Relaxed structures: I4/mcm Ba3SiO5(001) on Fm-3m SrO(100)

1 cell of Ba3SiO5(001) on 4 of SrO(100), with [010] along [011]; the film is strained by +0.4% and +0.4% in the plane and −0.2% along its normal. The learned potential PET-MAD placed the film on the substrate, for up to three pairs of terminations. DFT then relaxed up to 6 Å on each side of the interface, with the rest of the substrate held and the rest of the film rigid, and the same atoms of each slab alone.

The interface (24 Ba, 68 O, 8 Si and 28 Sr atoms), relaxed in r2SCAN+rVV10:
128
Lattice="7.2816 0 0 0 7.2816 0 0 0 53.76" pbc="T T F"
Sr 0 0 6.753
Sr 3.64 0 6.753
O 1.819 1.816 6.824
O 5.46 1.816 6.824
Sr 0 3.641 6.753
Sr 3.64 3.641 6.753
O 1.819 5.457 6.824
O 5.46 5.457 6.824
O 3.639 0.001 9.304
O 7.28 0.001 9.304
Sr 1.821 1.822 9.303
Sr 5.462 1.822 9.303
O 3.639 3.642 9.304
O 7.28 3.642 9.304
Sr 1.821 5.463 9.303
Sr 5.462 5.463 9.303
Sr 0 0 11.884
Sr 3.641 0 11.884
O 1.82 1.82 11.884
O 5.461 1.82 11.884
Sr 0 3.641 11.884
Sr 3.641 3.641 11.884
O 1.82 5.461 11.884
O 5.461 5.461 11.884
O 0 0 14.459
O 3.641 0 14.459
Sr 1.82 1.82 14.459
Sr 5.461 1.82 14.459
O 0 3.641 14.459
O 3.641 3.641 14.459
Sr 1.82 5.461 14.459
Sr 5.461 5.461 14.459
Sr 0 0 17.033
Sr 3.641 0 17.033
O 1.82 1.82 17.033
O 5.461 1.82 17.033
Sr 0 3.641 17.033
Sr 3.641 3.641 17.033
O 1.82 5.461 17.033
O 5.461 5.461 17.033
Sr 1.848 1.818 19.592
Sr 5.436 1.82 19.614
O 0.001 3.641 19.602
O 3.642 3.64 19.577
Sr 1.848 5.46 19.614
Sr 5.435 5.462 19.592
O 0.001 7.281 19.613
O 3.641 -0.001 19.666
O 1.777 1.803 22.024
Sr 0.001 3.64 22.006
O 5.507 5.478 22.024
Sr 0.002 7.28 22.103
O 5.505 1.812 22.24
O 1.78 5.466 22.243
Sr 3.642 7.28 22.242
Sr 3.644 3.638 22.315
O 3.648 3.631 24.738
Ba 5.67 2.412 25.039
Ba 1.628 4.855 25.041
O 0.76 2.57 26.579
O 6.534 4.689 26.571
O 4.741 0.848 26.682
O 2.569 6.435 26.659
Si 3.65 7.276 27.549
Si 0.009 3.635 27.567
Ba 0.017 7.278 27.631
Ba 3.654 3.637 27.668
O 2.824 1.002 28.575
O 6.247 2.85 28.569
O 1.059 4.432 28.554
O 4.467 6.256 28.571
O 0.009 7.278 30.238
Ba 4.959 1.317 30.355
Ba 1.34 2.317 30.37
O 3.649 3.635 30.437
Ba 5.958 4.958 30.372
Ba 2.34 5.955 30.358
O 2.688 0.887 32.19
O 6.392 2.684 32.188
O 0.906 4.596 32.195
O 4.609 6.382 32.191
Si 0.008 3.637 33.177
Ba 3.65 3.636 33.186
Ba 0.01 7.276 33.167
Si 3.65 7.278 33.176
O 4.546 0.956 34.159
O 0.962 2.735 34.16
O 6.333 4.533 34.164
O 2.756 6.319 34.163
Ba 2.321 1.329 35.982
Ba 5.958 2.31 35.98
O 3.649 3.636 35.981
Ba 1.344 4.961 35.981
Ba 4.973 5.946 35.982
O 0.008 7.276 35.981
O 4.547 0.955 37.804
O 0.968 2.741 37.8
O 6.329 4.528 37.8
O 2.752 6.325 37.797
Si 0.009 3.637 38.785
Ba 3.65 3.635 38.776
Ba 0.009 7.277 38.795
Si 3.648 7.278 38.786
O 2.693 0.892 39.774
O 6.397 2.678 39.773
O 0.905 4.597 39.768
O 4.603 6.376 39.769
Ba 4.984 1.32 41.59
Ba 1.332 2.305 41.591
O 3.649 3.635 41.591
Ba 5.962 4.97 41.591
Ba 2.318 5.95 41.589
O 0.008 7.277 41.59
O 2.646 0.828 43.384
O 6.435 2.646 43.389
O 0.857 4.623 43.392
O 4.662 6.438 43.412
Ba 3.652 3.631 44.345
Ba 0.014 7.275 44.26
Si 0.008 3.631 44.419
Si 3.644 7.28 44.4
O 1.089 2.759 45.291
O 6.215 4.495 45.305
O 4.423 1.034 45.397
O 2.848 6.253 45.393
O 7.279 0.005 47.022
Ba 1.939 1.17 46.99
Ba 5.35 6.103 46.975

The strained slab of I4/mcm Ba3SiO5(001) alone (24 Ba, 40 O and 8 Si atoms), relaxed in r2SCAN+rVV10:
72
Lattice="7.2816 0 0 0 7.2816 0 0 0 35.84" pbc="T T F"
Ba 5.608 2.446 6.938
O 3.648 3.627 6.893
Ba 1.69 4.809 6.947
O 0.715 2.554 8.456
O 6.568 4.703 8.458
O 4.738 0.853 8.594
O 2.565 6.416 8.589
Si 0.006 3.631 9.464
Ba 0.009 7.271 9.535
Si 3.65 7.274 9.464
Ba 3.656 3.634 9.627
O 2.819 0.999 10.49
O 6.233 2.865 10.471
O 1.069 4.401 10.457
O 4.479 6.268 10.491
O 0.009 7.274 12.159
Ba 4.961 1.313 12.278
Ba 1.338 2.311 12.295
Ba 5.961 4.957 12.298
Ba 2.338 5.952 12.275
O 3.649 3.634 12.392
O 2.688 0.885 14.113
O 6.392 2.682 14.11
O 0.906 4.593 14.117
O 4.608 6.38 14.113
Si 0.007 3.634 15.099
Ba 3.649 3.634 15.108
Ba 0.009 7.273 15.089
Si 3.649 7.275 15.098
O 4.545 0.954 16.081
O 0.962 2.733 16.082
O 6.333 4.531 16.086
O 2.756 6.316 16.085
Ba 2.321 1.327 17.904
Ba 5.958 2.307 17.902
O 3.648 3.634 17.903
Ba 1.343 4.959 17.903
Ba 4.973 5.944 17.904
O 0.008 7.274 17.903
O 4.547 0.953 19.727
O 0.967 2.739 19.722
O 6.329 4.526 19.722
O 2.751 6.323 19.719
Si 0.009 3.634 20.707
Ba 3.65 3.632 20.698
Ba 0.009 7.275 20.717
Si 3.648 7.275 20.709
O 2.692 0.89 21.696
O 6.397 2.675 21.695
O 0.904 4.595 21.691
O 4.603 6.374 21.691
Ba 4.984 1.318 23.512
Ba 1.332 2.303 23.514
O 3.649 3.633 23.513
Ba 5.962 4.968 23.513
Ba 2.317 5.948 23.512
O 0.008 7.275 23.512
O 2.646 0.826 25.306
O 6.434 2.644 25.311
O 0.856 4.621 25.314
O 4.662 6.436 25.334
Ba 0.014 7.272 26.182
Si 0.007 3.628 26.341
Ba 3.652 3.629 26.267
Si 3.644 7.277 26.322
O 1.088 2.756 27.213
O 6.214 4.493 27.227
O 4.422 1.032 27.319
O 2.848 6.25 27.315
O 7.279 0.003 28.944
Ba 1.939 1.167 28.912
Ba 5.35 6.101 28.897
